Relaxed crystal structures

ZrTiO4 (Cmmm), relaxed in r2SCAN:
{"group": "Cmmm", "cell": {"a": 6.648, "b": 6.724, "c": 3.119}, "sites": [["Zr", "2a", 0, 0, 0], ["Ti", "2c", 0.5, 0, 0.5], ["O", "4h", 0.2059, 0, 0.5], ["O", "4i", 0, 0.3143, 0]]}

ZrNbO4 (C2/m), relaxed in r2SCAN:
{"group": "C2/m", "cell": {"a": 8.947, "b": 6.383, "c": 4.989, "beta": 94.18}, "sites": [["Nb", "4g", 0, 0.2907, 0], ["Zr", "4i", 0.1957, 0, 0.4694], ["O", "8j", 0.1732, 0.2855, 0.2732], ["O", "4i", 0.392, 0, 0.2195], ["O", "4i", 0.0394, 0, 0.7607]]}

ZrWO4 (C2/m), relaxed in r2SCAN:
{"group": "C2/m", "cell": {"a": 9.225, "b": 6.132, "c": 4.95, "beta": 95.16}, "sites": [["W", "4g", 0, 0.3038, 0], ["Zr", "4i", 0.192, 0, 0.472], ["O", "8j", 0.1711, 0.2883, 0.2689], ["O", "4i", 0.3959, 0, 0.2367], ["O", "4i", 0.0484, 0, 0.7684]]}

ZrTiO4 (P21/c), relaxed in r2SCAN:
{"group": "P2_1/c", "cell": {"a": 9.832, "b": 5.234, "c": 5.254, "beta": 91.87}, "sites": [["Zr", "4e", 0.1398, 0.4596, 0.1873], ["Ti", "4e", 0.3739, 0.915, 0.1202], ["O", "4e", 0.0199, 0.207, 0.3784], ["O", "4e", 0.2604, 0.1774, 1.0125], ["O", "4e", 0.2474, 0.6973, 0.8911], ["O", "4e", 0.4746, 0.6306, 0.3056]]}
